Relaxed structures from a DFT study of H2 adsorbed on Ir(111) precovered with 5.8 CO per nm²

They can include metastable forms and reference structures, such as a clean host or a free molecule. Learned potentials proposed many of the starting structures, and made any amorphous part.

A slab (C6H2Ir96O6), relaxed in rev-vdW-DF2 with the first 64 atoms held:
110
Lattice="10.9144 0 0 -5.4572 9.4522 0 0 0 30" pbc="T T F"
Ir 1.364 0.788 6
Ir 4.093 0.788 6
Ir 6.822 0.788 6
Ir 9.55 0.788 6
Ir 0 3.151 6
Ir 2.729 3.151 6
Ir 5.457 3.151 6
Ir 8.186 3.151 6
Ir -1.364 5.514 6
Ir 1.364 5.514 6
Ir 4.093 5.514 6
Ir 6.822 5.514 6
Ir -2.729 7.877 6
Ir 0 7.877 6
Ir 2.729 7.877 6
Ir 5.457 7.877 6
Ir 0 0 8.228
Ir 2.729 0 8.228
Ir 5.457 0 8.228
Ir 8.186 0 8.228
Ir -1.364 2.363 8.228
Ir 1.364 2.363 8.228
Ir 4.093 2.363 8.228
Ir 6.822 2.363 8.228
Ir -2.729 4.726 8.228
Ir 0 4.726 8.228
Ir 2.729 4.726 8.228
Ir 5.457 4.726 8.228
Ir -4.093 7.089 8.228
Ir -1.364 7.089 8.228
Ir 1.364 7.089 8.228
Ir 4.093 7.089 8.228
Ir 0 1.575 10.456
Ir 2.729 1.575 10.456
Ir 5.457 1.575 10.456
Ir 8.186 1.575 10.456
Ir -1.364 3.938 10.456
Ir 1.364 3.938 10.456
Ir 4.093 3.938 10.456
Ir 6.822 3.938 10.456
Ir -2.729 6.301 10.456
Ir 0 6.301 10.456
Ir 2.729 6.301 10.456
Ir 5.457 6.301 10.456
Ir -4.093 8.665 10.456
Ir -1.364 8.665 10.456
Ir 1.364 8.665 10.456
Ir 4.093 8.665 10.456
Ir 1.364 0.788 12.684
Ir 4.093 0.788 12.684
Ir 6.822 0.788 12.684
Ir 9.55 0.788 12.684
Ir 0 3.151 12.684
Ir 2.729 3.151 12.684
Ir 5.457 3.151 12.684
Ir 8.186 3.151 12.684
Ir -1.364 5.514 12.684
Ir 1.364 5.514 12.684
Ir 4.093 5.514 12.684
Ir 6.822 5.514 12.684
Ir -2.729 7.877 12.684
Ir 0 7.877 12.684
Ir 2.729 7.877 12.684
Ir 5.457 7.877 12.684
Ir 2.74 0.011 14.898
Ir 5.456 0.015 14.901
Ir 8.199 0 14.896
Ir -1.364 2.37 14.898
Ir 1.38 2.359 14.896
Ir 6.816 2.362 14.903
Ir -2.72 4.727 14.924
Ir -0.009 4.71 14.904
Ir 2.741 4.71 14.898
Ir 5.459 4.713 14.905
Ir -4.084 7.08 14.897
Ir -1.376 7.081 14.902
Ir 1.362 7.084 14.891
Ir 4.104 7.096 14.896
Ir 5.454 9.445 14.897
Ir 4.098 2.361 14.966
Ir 0.002 1.56 17.041
Ir 8.206 1.571 17.047
Ir 2.713 6.309 17.045
Ir 5.469 6.304 17.049
Ir -4.088 8.657 17.043
Ir 6.834 3.934 17.06
Ir 1.368 3.953 17.06
Ir 0.029 6.306 17.058
Ir -1.34 8.643 17.053
Ir 1.371 8.628 17.054
Ir 5.51 1.542 17.298
Ir 2.701 1.55 17.291
Ir -1.336 3.913 17.3
Ir 4.099 3.979 17.287
Ir -2.728 6.322 17.302
Ir 4.098 8.654 17.312
C 2.506 1.427 19.125
C 5.715 1.423 19.13
C -1.247 3.751 19.137
C 4.109 4.203 19.122
C -2.82 6.471 19.14
C 4.105 8.654 19.156
H 0.616 6.664 20.119
O 5.841 1.349 20.277
O 2.39 1.35 20.273
O -1.189 3.643 20.286
O 4.117 4.336 20.27
O -2.883 6.568 20.29
O 4.111 8.653 20.311
H 0.38 6.551 20.827

A slab (C6H2Ir96O6), relaxed in rev-vdW-DF2 with the first 64 atoms held:
110
Lattice="10.9144 0 0 -5.4572 9.4522 0 0 0 30" pbc="T T F"
Ir 1.364 0.788 6
Ir 4.093 0.788 6
Ir 6.822 0.788 6
Ir 9.55 0.788 6
Ir 0 3.151 6
Ir 2.729 3.151 6
Ir 5.457 3.151 6
Ir 8.186 3.151 6
Ir -1.364 5.514 6
Ir 1.364 5.514 6
Ir 4.093 5.514 6
Ir 6.822 5.514 6
Ir -2.729 7.877 6
Ir 0 7.877 6
Ir 2.729 7.877 6
Ir 5.457 7.877 6
Ir 0 0 8.228
Ir 2.729 0 8.228
Ir 5.457 0 8.228
Ir 8.186 0 8.228
Ir -1.364 2.363 8.228
Ir 1.364 2.363 8.228
Ir 4.093 2.363 8.228
Ir 6.822 2.363 8.228
Ir -2.729 4.726 8.228
Ir 0 4.726 8.228
Ir 2.729 4.726 8.228
Ir 5.457 4.726 8.228
Ir -4.093 7.089 8.228
Ir -1.364 7.089 8.228
Ir 1.364 7.089 8.228
Ir 4.093 7.089 8.228
Ir 0 1.575 10.456
Ir 2.729 1.575 10.456
Ir 5.457 1.575 10.456
Ir 8.186 1.575 10.456
Ir -1.364 3.938 10.456
Ir 1.364 3.938 10.456
Ir 4.093 3.938 10.456
Ir 6.822 3.938 10.456
Ir -2.729 6.301 10.456
Ir 0 6.301 10.456
Ir 2.729 6.301 10.456
Ir 5.457 6.301 10.456
Ir -4.093 8.665 10.456
Ir -1.364 8.665 10.456
Ir 1.364 8.665 10.456
Ir 4.093 8.665 10.456
Ir 1.364 0.788 12.684
Ir 4.093 0.788 12.684
Ir 6.822 0.788 12.684
Ir 9.55 0.788 12.684
Ir 0 3.151 12.684
Ir 2.729 3.151 12.684
Ir 5.457 3.151 12.684
Ir 8.186 3.151 12.684
Ir -1.364 5.514 12.684
Ir 1.364 5.514 12.684
Ir 4.093 5.514 12.684
Ir 6.822 5.514 12.684
Ir -2.729 7.877 12.684
Ir 0 7.877 12.684
Ir 2.729 7.877 12.684
Ir 5.457 7.877 12.684
Ir 2.74 0.011 14.898
Ir 5.456 0.015 14.901
Ir 8.199 0 14.896
Ir -1.364 2.37 14.898
Ir 1.38 2.359 14.896
Ir 6.816 2.362 14.903
Ir -2.72 4.727 14.924
Ir -0.009 4.71 14.904
Ir 2.741 4.71 14.898
Ir 5.459 4.713 14.905
Ir -4.084 7.08 14.897
Ir -1.376 7.081 14.902
Ir 1.362 7.084 14.891
Ir 4.104 7.096 14.896
Ir 5.454 9.445 14.897
Ir 4.098 2.361 14.966
Ir 0.002 1.56 17.041
Ir 8.207 1.571 17.047
Ir 2.713 6.309 17.045
Ir 5.469 6.304 17.049
Ir -4.088 8.657 17.043
Ir 6.834 3.934 17.06
Ir 1.368 3.953 17.06
Ir 0.029 6.306 17.058
Ir -1.34 8.643 17.053
Ir 1.371 8.628 17.054
Ir 5.51 1.542 17.298
Ir 2.701 1.55 17.291
Ir -1.336 3.913 17.3
Ir 4.099 3.979 17.287
Ir -2.728 6.322 17.302
Ir 4.098 8.654 17.312
C 2.507 1.426 19.125
C 5.715 1.423 19.13
C -1.248 3.751 19.136
C 4.109 4.203 19.122
C -2.824 6.47 19.139
C 4.105 8.655 19.156
H 0.573 6.705 20.104
O 2.39 1.35 20.273
O 5.842 1.349 20.277
O -1.19 3.643 20.286
O 4.117 4.337 20.27
O -2.891 6.567 20.289
O 4.111 8.653 20.311
H 0.334 6.58 20.808

A slab (C6H2Ir96O6), relaxed in rev-vdW-DF2 with the first 64 atoms held:
110
Lattice="10.9144 0 0 -5.4572 9.4522 0 0 0 30" pbc="T T F"
Ir 1.364 0.788 6
Ir 4.093 0.788 6
Ir 6.822 0.788 6
Ir 9.55 0.788 6
Ir 0 3.151 6
Ir 2.729 3.151 6
Ir 5.457 3.151 6
Ir 8.186 3.151 6
Ir -1.364 5.514 6
Ir 1.364 5.514 6
Ir 4.093 5.514 6
Ir 6.822 5.514 6
Ir -2.729 7.877 6
Ir 0 7.877 6
Ir 2.729 7.877 6
Ir 5.457 7.877 6
Ir 0 0 8.228
Ir 2.729 0 8.228
Ir 5.457 0 8.228
Ir 8.186 0 8.228
Ir -1.364 2.363 8.228
Ir 1.364 2.363 8.228
Ir 4.093 2.363 8.228
Ir 6.822 2.363 8.228
Ir -2.729 4.726 8.228
Ir 0 4.726 8.228
Ir 2.729 4.726 8.228
Ir 5.457 4.726 8.228
Ir -4.093 7.089 8.228
Ir -1.364 7.089 8.228
Ir 1.364 7.089 8.228
Ir 4.093 7.089 8.228
Ir 0 1.575 10.456
Ir 2.729 1.575 10.456
Ir 5.457 1.575 10.456
Ir 8.186 1.575 10.456
Ir -1.364 3.938 10.456
Ir 1.364 3.938 10.456
Ir 4.093 3.938 10.456
Ir 6.822 3.938 10.456
Ir -2.729 6.301 10.456
Ir 0 6.301 10.456
Ir 2.729 6.301 10.456
Ir 5.457 6.301 10.456
Ir -4.093 8.665 10.456
Ir -1.364 8.665 10.456
Ir 1.364 8.665 10.456
Ir 4.093 8.665 10.456
Ir 1.364 0.788 12.684
Ir 4.093 0.788 12.684
Ir 6.822 0.788 12.684
Ir 9.55 0.788 12.684
Ir 0 3.151 12.684
Ir 2.729 3.151 12.684
Ir 5.457 3.151 12.684
Ir 8.186 3.151 12.684
Ir -1.364 5.514 12.684
Ir 1.364 5.514 12.684
Ir 4.093 5.514 12.684
Ir 6.822 5.514 12.684
Ir -2.729 7.877 12.684
Ir 0 7.877 12.684
Ir 2.729 7.877 12.684
Ir 5.457 7.877 12.684
Ir 0.001 0.006 14.896
Ir -1.349 2.369 14.926
Ir 1.355 2.355 14.901
Ir 4.097 2.364 14.9
Ir 6.826 2.36 14.891
Ir -2.724 4.723 14.898
Ir -0.005 4.72 14.907
Ir 2.74 4.72 14.905
Ir 5.449 4.729 14.927
Ir -1.354 7.101 14.9
Ir 1.371 7.097 14.908
Ir 4.106 7.078 14.899
Ir 6.821 7.078 14.895
Ir 0.002 9.436 14.924
Ir 2.729 9.449 14.899
Ir -2.717 9.451 14.895
Ir -2.716 6.3 17.043
Ir -4.083 8.654 17.037
Ir 4.107 8.662 17.044
Ir 2.737 1.572 17.05
Ir 5.481 1.58 17.056
Ir 8.173 1.576 17.061
Ir 1.375 3.943 17.055
Ir 6.84 3.912 17.065
Ir 0.021 6.289 17.056
Ir 2.729 6.287 17.062
Ir 0.025 1.549 17.296
Ir 4.091 3.911 17.291
Ir -1.366 3.957 17.304
Ir 5.475 6.315 17.291
Ir -1.379 8.659 17.301
Ir 1.404 8.656 17.3
C 0.11 1.384 19.134
C 3.985 3.765 19.128
C -1.422 4.129 19.14
C 5.586 6.461 19.13
C 1.589 8.624 19.137
C -1.553 8.667 19.139
H 6.862 2.353 20.151
O 0.163 1.274 20.283
O 3.914 3.671 20.278
O -1.453 4.243 20.29
O 5.664 6.555 20.279
O 1.711 8.598 20.286
O -1.667 8.677 20.289
H 6.871 2.355 20.904

A slab (C6H2Ir96O6), relaxed in rev-vdW-DF2 with the first 64 atoms held:
110
Lattice="10.9144 0 0 -5.4572 9.4522 0 0 0 30" pbc="T T F"
Ir 1.364 0.788 6
Ir 4.093 0.788 6
Ir 6.822 0.788 6
Ir 9.55 0.788 6
Ir 0 3.151 6
Ir 2.729 3.151 6
Ir 5.457 3.151 6
Ir 8.186 3.151 6
Ir -1.364 5.514 6
Ir 1.364 5.514 6
Ir 4.093 5.514 6
Ir 6.822 5.514 6
Ir -2.729 7.877 6
Ir 0 7.877 6
Ir 2.729 7.877 6
Ir 5.457 7.877 6
Ir 0 0 8.228
Ir 2.729 0 8.228
Ir 5.457 0 8.228
Ir 8.186 0 8.228
Ir -1.364 2.363 8.228
Ir 1.364 2.363 8.228
Ir 4.093 2.363 8.228
Ir 6.822 2.363 8.228
Ir -2.729 4.726 8.228
Ir 0 4.726 8.228
Ir 2.729 4.726 8.228
Ir 5.457 4.726 8.228
Ir -4.093 7.089 8.228
Ir -1.364 7.089 8.228
Ir 1.364 7.089 8.228
Ir 4.093 7.089 8.228
Ir 0 1.575 10.456
Ir 2.729 1.575 10.456
Ir 5.457 1.575 10.456
Ir 8.186 1.575 10.456
Ir -1.364 3.938 10.456
Ir 1.364 3.938 10.456
Ir 4.093 3.938 10.456
Ir 6.822 3.938 10.456
Ir -2.729 6.301 10.456
Ir 0 6.301 10.456
Ir 2.729 6.301 10.456
Ir 5.457 6.301 10.456
Ir -4.093 8.665 10.456
Ir -1.364 8.665 10.456
Ir 1.364 8.665 10.456
Ir 4.093 8.665 10.456
Ir 1.364 0.788 12.684
Ir 4.093 0.788 12.684
Ir 6.822 0.788 12.684
Ir 9.55 0.788 12.684
Ir 0 3.151 12.684
Ir 2.729 3.151 12.684
Ir 5.457 3.151 12.684
Ir 8.186 3.151 12.684
Ir -1.364 5.514 12.684
Ir 1.364 5.514 12.684
Ir 4.093 5.514 12.684
Ir 6.822 5.514 12.684
Ir -2.729 7.877 12.684
Ir 0 7.877 12.684
Ir 2.729 7.877 12.684
Ir 5.457 7.877 12.684
Ir 5.45 0.004 14.927
Ir -1.354 2.375 14.899
Ir 1.371 2.372 14.91
Ir 4.105 2.352 14.899
Ir 6.82 2.353 14.895
Ir -2.717 4.724 14.895
Ir 0.001 4.71 14.923
Ir 2.73 4.723 14.898
Ir 5.459 4.732 14.896
Ir -1.36 7.09 14.899
Ir 1.368 7.087 14.89
Ir 4.108 7.094 14.925
Ir 6.813 7.082 14.9
Ir -2.717 9.445 14.906
Ir 2.733 9.45 14.897
Ir 5.451 9.445 14.909
Ir 8.199 1.574 17.043
Ir 4.107 3.936 17.044
Ir 6.832 3.928 17.037
Ir 0.021 1.562 17.058
Ir 2.728 1.562 17.063
Ir -2.72 6.298 17.05
Ir 0.024 6.306 17.055
Ir 2.716 6.303 17.06
Ir 1.382 8.638 17.063
Ir -4.082 8.669 17.056
Ir 5.474 1.589 17.291
Ir -1.378 3.932 17.301
Ir 1.404 3.932 17.301
Ir 5.483 6.276 17.296
Ir -1.365 8.636 17.291
Ir 4.089 8.682 17.305
C 5.577 1.744 19.129
C -1.554 3.926 19.139
C 1.59 3.96 19.137
C 5.577 6.116 19.134
C -1.423 8.464 19.129
C 3.978 8.822 19.141
H 1.384 0.779 20.093
O 5.648 1.843 20.279
O -1.668 3.924 20.289
O 1.714 3.987 20.286
O 5.637 6.01 20.283
O -1.452 8.347 20.278
O 3.897 8.908 20.291
H 1.382 0.776 20.847

A slab (C6H2Ir96O6), relaxed in rev-vdW-DF2 with the first 64 atoms held:
110
Lattice="10.9144 0 0 -5.4572 9.4522 0 0 0 30" pbc="T T F"
Ir 1.364 0.788 6
Ir 4.093 0.788 6
Ir 6.822 0.788 6
Ir 9.55 0.788 6
Ir 0 3.151 6
Ir 2.729 3.151 6
Ir 5.457 3.151 6
Ir 8.186 3.151 6
Ir -1.364 5.514 6
Ir 1.364 5.514 6
Ir 4.093 5.514 6
Ir 6.822 5.514 6
Ir -2.729 7.877 6
Ir 0 7.877 6
Ir 2.729 7.877 6
Ir 5.457 7.877 6
Ir 0 0 8.228
Ir 2.729 0 8.228
Ir 5.457 0 8.228
Ir 8.186 0 8.228
Ir -1.364 2.363 8.228
Ir 1.364 2.363 8.228
Ir 4.093 2.363 8.228
Ir 6.822 2.363 8.228
Ir -2.729 4.726 8.228
Ir 0 4.726 8.228
Ir 2.729 4.726 8.228
Ir 5.457 4.726 8.228
Ir -4.093 7.089 8.228
Ir -1.364 7.089 8.228
Ir 1.364 7.089 8.228
Ir 4.093 7.089 8.228
Ir 0 1.575 10.456
Ir 2.729 1.575 10.456
Ir 5.457 1.575 10.456
Ir 8.186 1.575 10.456
Ir -1.364 3.938 10.456
Ir 1.364 3.938 10.456
Ir 4.093 3.938 10.456
Ir 6.822 3.938 10.456
Ir -2.729 6.301 10.456
Ir 0 6.301 10.456
Ir 2.729 6.301 10.456
Ir 5.457 6.301 10.456
Ir -4.093 8.665 10.456
Ir -1.364 8.665 10.456
Ir 1.364 8.665 10.456
Ir 4.093 8.665 10.456
Ir 1.364 0.788 12.684
Ir 4.093 0.788 12.684
Ir 6.822 0.788 12.684
Ir 9.55 0.788 12.684
Ir 0 3.151 12.684
Ir 2.729 3.151 12.684
Ir 5.457 3.151 12.684
Ir 8.186 3.151 12.684
Ir -1.364 5.514 12.684
Ir 1.364 5.514 12.684
Ir 4.093 5.514 12.684
Ir 6.822 5.514 12.684
Ir -2.729 7.877 12.684
Ir 0 7.877 12.684
Ir 2.729 7.877 12.684
Ir 5.457 7.877 12.684
Ir 5.45 0.003 14.927
Ir -1.354 2.375 14.899
Ir 1.371 2.372 14.909
Ir 4.106 2.352 14.898
Ir 6.82 2.353 14.895
Ir -2.717 4.724 14.895
Ir 0.001 4.71 14.923
Ir 2.73 4.723 14.898
Ir 5.459 4.732 14.896
Ir -1.36 7.09 14.899
Ir 1.369 7.087 14.89
Ir 4.108 7.094 14.925
Ir 6.813 7.082 14.9
Ir -2.717 9.445 14.906
Ir 2.733 9.45 14.897
Ir 5.451 9.446 14.909
Ir 8.198 1.573 17.043
Ir 4.107 3.936 17.044
Ir 6.832 3.928 17.037
Ir 0.021 1.562 17.058
Ir 2.728 1.562 17.063
Ir -2.72 6.298 17.05
Ir 0.024 6.306 17.055
Ir 2.716 6.303 17.06
Ir 1.382 8.638 17.063
Ir -4.082 8.669 17.056
Ir 5.474 1.589 17.291
Ir -1.378 3.931 17.301
Ir 1.404 3.932 17.301
Ir 5.483 6.276 17.296
Ir -1.365 8.636 17.291
Ir 4.09 8.682 17.305
C 5.574 1.742 19.13
C -1.553 3.927 19.139
C 1.589 3.959 19.137
C 5.578 6.117 19.134
C -1.422 8.461 19.129
C 3.981 8.823 19.142
H 1.398 0.778 20.101
O 5.643 1.84 20.279
O -1.667 3.927 20.289
O 1.712 3.986 20.286
O 5.64 6.012 20.283
O -1.45 8.342 20.278
O 3.903 8.911 20.291
H 1.399 0.777 20.854

A slab (C6H2Ir96O6), relaxed in rev-vdW-DF2 with the first 64 atoms held:
110
Lattice="10.9144 0 0 -5.4572 9.4522 0 0 0 30" pbc="T T F"
Ir 1.364 0.788 6
Ir 4.093 0.788 6
Ir 6.822 0.788 6
Ir 9.55 0.788 6
Ir 0 3.151 6
Ir 2.729 3.151 6
Ir 5.457 3.151 6
Ir 8.186 3.151 6
Ir -1.364 5.514 6
Ir 1.364 5.514 6
Ir 4.093 5.514 6
Ir 6.822 5.514 6
Ir -2.729 7.877 6
Ir 0 7.877 6
Ir 2.729 7.877 6
Ir 5.457 7.877 6
Ir 0 0 8.228
Ir 2.729 0 8.228
Ir 5.457 0 8.228
Ir 8.186 0 8.228
Ir -1.364 2.363 8.228
Ir 1.364 2.363 8.228
Ir 4.093 2.363 8.228
Ir 6.822 2.363 8.228
Ir -2.729 4.726 8.228
Ir 0 4.726 8.228
Ir 2.729 4.726 8.228
Ir 5.457 4.726 8.228
Ir -4.093 7.089 8.228
Ir -1.364 7.089 8.228
Ir 1.364 7.089 8.228
Ir 4.093 7.089 8.228
Ir 0 1.575 10.456
Ir 2.729 1.575 10.456
Ir 5.457 1.575 10.456
Ir 8.186 1.575 10.456
Ir -1.364 3.938 10.456
Ir 1.364 3.938 10.456
Ir 4.093 3.938 10.456
Ir 6.822 3.938 10.456
Ir -2.729 6.301 10.456
Ir 0 6.301 10.456
Ir 2.729 6.301 10.456
Ir 5.457 6.301 10.456
Ir -4.093 8.665 10.456
Ir -1.364 8.665 10.456
Ir 1.364 8.665 10.456
Ir 4.093 8.665 10.456
Ir 1.364 0.788 12.684
Ir 4.093 0.788 12.684
Ir 6.822 0.788 12.684
Ir 9.55 0.788 12.684
Ir 0 3.151 12.684
Ir 2.729 3.151 12.684
Ir 5.457 3.151 12.684
Ir 8.186 3.151 12.684
Ir -1.364 5.514 12.684
Ir 1.364 5.514 12.684
Ir 4.093 5.514 12.684
Ir 6.822 5.514 12.684
Ir -2.729 7.877 12.684
Ir 0 7.877 12.684
Ir 2.729 7.877 12.684
Ir 5.457 7.877 12.684
Ir 0.012 0.005 14.905
Ir 2.726 0.006 14.903
Ir -1.344 2.36 14.898
Ir 4.079 2.357 14.901
Ir 6.824 2.367 14.891
Ir -2.719 4.742 14.904
Ir 0.011 4.715 14.896
Ir 2.725 4.711 14.898
Ir 5.458 4.74 14.902
Ir -1.37 7.085 14.898
Ir 1.369 7.096 14.897
Ir 4.105 7.086 14.897
Ir 6.825 7.081 14.924
Ir 0.006 9.44 14.896
Ir 2.728 9.439 14.896
Ir 1.368 2.36 14.966
Ir 8.172 1.585 17.045
Ir 0.015 6.307 17.041
Ir 2.738 6.301 17.043
Ir -1.351 8.649 17.047
Ir 4.097 8.653 17.05
Ir 5.492 1.588 17.054
Ir -1.375 3.928 17.06
Ir 4.123 3.928 17.053
Ir 6.832 3.911 17.058
Ir -4.083 8.656 17.06
Ir -0.032 1.55 17.287
Ir 2.784 1.546 17.298
Ir 1.372 3.975 17.291
Ir -2.692 6.29 17.3
Ir 5.44 6.29 17.302
Ir 1.376 8.665 17.312
C -0.221 1.429 19.122
C 2.991 1.429 19.13
C 1.381 4.205 19.125
C -2.507 6.298 19.136
C 5.265 6.294 19.14
C 1.379 8.658 19.156
H 6.824 3.228 20.107
O -0.332 1.354 20.27
O 3.118 1.357 20.277
O 1.389 4.345 20.273
O -2.384 6.306 20.286
O 5.15 6.3 20.29
O 1.383 8.653 20.312
H 6.811 3.487 20.815
